Relaxed structures: Na(110) on N-ended Ta2N(−12−11) (ε-Fe2N structure)

The metal film is strained to fit the substrate, and the learned potential PET-MAD placed it. DFT then relaxed the substrate's upper half and the film's two nearest planes, with the rest of the film rigid.

The strained film alone (32 Na atoms), relaxed in r2SCAN+rVV10:
32
Lattice="7.2167 0 0 2.8489 14.1494 0 0 0 30.0261" pbc="T T F"
Na 7.801 13.042 15.528
Na 4.17 13.1 15.53
Na 1.208 2.633 15.595
Na 4.81 2.592 15.57
Na 2.873 6.026 15.599
Na 6.501 5.981 15.617
Na 2.312 9.716 15.589
Na 5.918 9.695 15.588
Na 2.711 0.706 18.421
Na 6.316 0.704 18.418
Na 3.811 4.23 18.545
Na 4.989 7.742 18.483
Na 8.592 7.747 18.468
Na 3.579 11.308 18.547
Na 7.42 4.228 18.574
Na 7.187 11.309 18.551
Na 1.507 2.55 21.502
Na 5.116 2.55 21.502
Na 3.122 6.087 21.502
Na 6.73 6.087 21.502
Na 4.736 9.624 21.502
Na 8.344 9.624 21.502
Na 2.742 13.162 21.502
Na 6.35 13.162 21.502
Na 2.505 0.781 24.478
Na 6.113 0.781 24.478
Na 4.119 4.318 24.478
Na 7.727 4.318 24.478
Na 2.125 7.856 24.478
Na 5.733 7.856 24.478
Na 3.739 11.393 24.478
Na 7.347 11.393 24.478

The substrate's slab alone (24 N and 48 Ta atoms), relaxed in r2SCAN+rVV10:
72
Lattice="7.2167 0 0 2.8489 14.1494 0 0 0 30.0261" pbc="T T F"
N 7.007 1.796 5.5
N 3.145 6.513 5.501
N 8.431 8.871 5.5
N 4.569 13.588 5.501
Ta 7.266 3.865 5.649
Ta 5.224 6.359 5.649
Ta 8.691 10.94 5.649
Ta 6.649 13.434 5.649
Ta 1.958 1.602 5.676
Ta 3.382 8.676 5.676
Ta 4.875 1.981 5.88
Ta 2.906 4.387 5.88
Ta 6.299 9.056 5.88
Ta 4.33 11.462 5.88
Ta 8.278 6.776 5.95
Ta 9.702 13.851 5.95
N 6.759 5.533 6.813
N 8.183 12.608 6.813
Ta 7.16 1.908 7.843
Ta 5.253 4.3 7.81
Ta 3.284 6.641 7.844
Ta 8.584 8.983 7.843
Ta 6.677 11.374 7.81
Ta 4.708 13.716 7.844
N 5.013 2.166 7.97
N 3.113 4.486 7.971
N 6.437 9.24 7.97
N 4.537 11.561 7.971
Ta 4.836 0.018 8.198
Ta 2.894 2.368 8.208
Ta 0.973 4.736 8.197
Ta 6.26 7.093 8.198
Ta 4.318 9.442 8.208
Ta 2.398 11.811 8.197
N 1.424 1.166 9.18
N 2.849 8.241 9.18
Ta 5.22 2.312 10.129
Ta 3.297 4.66 10.129
Ta 6.644 9.386 10.129
Ta 4.721 11.734 10.129
Ta 8.61 7.049 10.199
Ta 10.035 14.123 10.199
N 5.065 0.176 10.375
N 1.173 4.93 10.375
N 6.489 7.251 10.375
N 2.597 12.005 10.375
Ta 2.927 0.447 10.511
Ta 1.016 2.781 10.511
Ta 6.256 5.122 10.54
Ta 4.351 7.522 10.511
Ta 2.441 9.855 10.511
Ta 7.681 12.197 10.54
N 4.735 3.876 11.488
N 6.159 10.951 11.488
Ta 3.233 2.647 12.396
Ta 4.658 9.722 12.396
Ta 5.227 0.345 12.538
Ta 1.371 5.056 12.537
Ta 6.652 7.42 12.538
Ta 2.795 12.131 12.537
Ta 6.292 3.037 12.612
Ta 4.219 5.569 12.612
Ta 7.717 10.111 12.612
Ta 5.644 12.644 12.612
N 3.087 0.566 12.834
Ta 0.91 0.745 12.796
N 1.164 2.914 12.834
N 4.511 7.641 12.834
Ta 2.334 7.819 12.796
N 2.589 9.989 12.834
N 8.124 6.651 13.644
N 9.549 13.726 13.644

The strained film alone (32 Na atoms), relaxed in r2SCAN+rVV10:
32
Lattice="7.2167 0 0 2.8489 14.1494 0 0 0 30.0261" pbc="T T F"
Na 1.678 2.244 15.68
Na 5.286 2.244 15.68
Na 3.292 5.781 15.68
Na 6.901 5.781 15.68
Na 4.907 9.319 15.68
Na 8.515 9.319 15.68
Na 2.913 12.856 15.68
Na 6.521 12.856 15.68
Na 2.675 0.475 18.656
Na 6.283 0.475 18.656
Na 4.289 4.013 18.656
Na 7.898 4.013 18.656
Na 2.295 7.55 18.656
Na 5.904 7.55 18.656
Na 3.91 11.087 18.656
Na 7.518 11.087 18.656
Na 1.678 2.244 21.632
Na 5.286 2.244 21.632
Na 3.292 5.781 21.632
Na 6.901 5.781 21.632
Na 4.907 9.319 21.632
Na 8.515 9.319 21.632
Na 2.913 12.856 21.632
Na 6.521 12.856 21.632
Na 2.675 0.475 24.609
Na 6.283 0.475 24.609
Na 4.289 4.013 24.609
Na 7.898 4.013 24.609
Na 2.295 7.55 24.609
Na 5.904 7.55 24.609
Na 3.91 11.087 24.609
Na 7.518 11.087 24.609
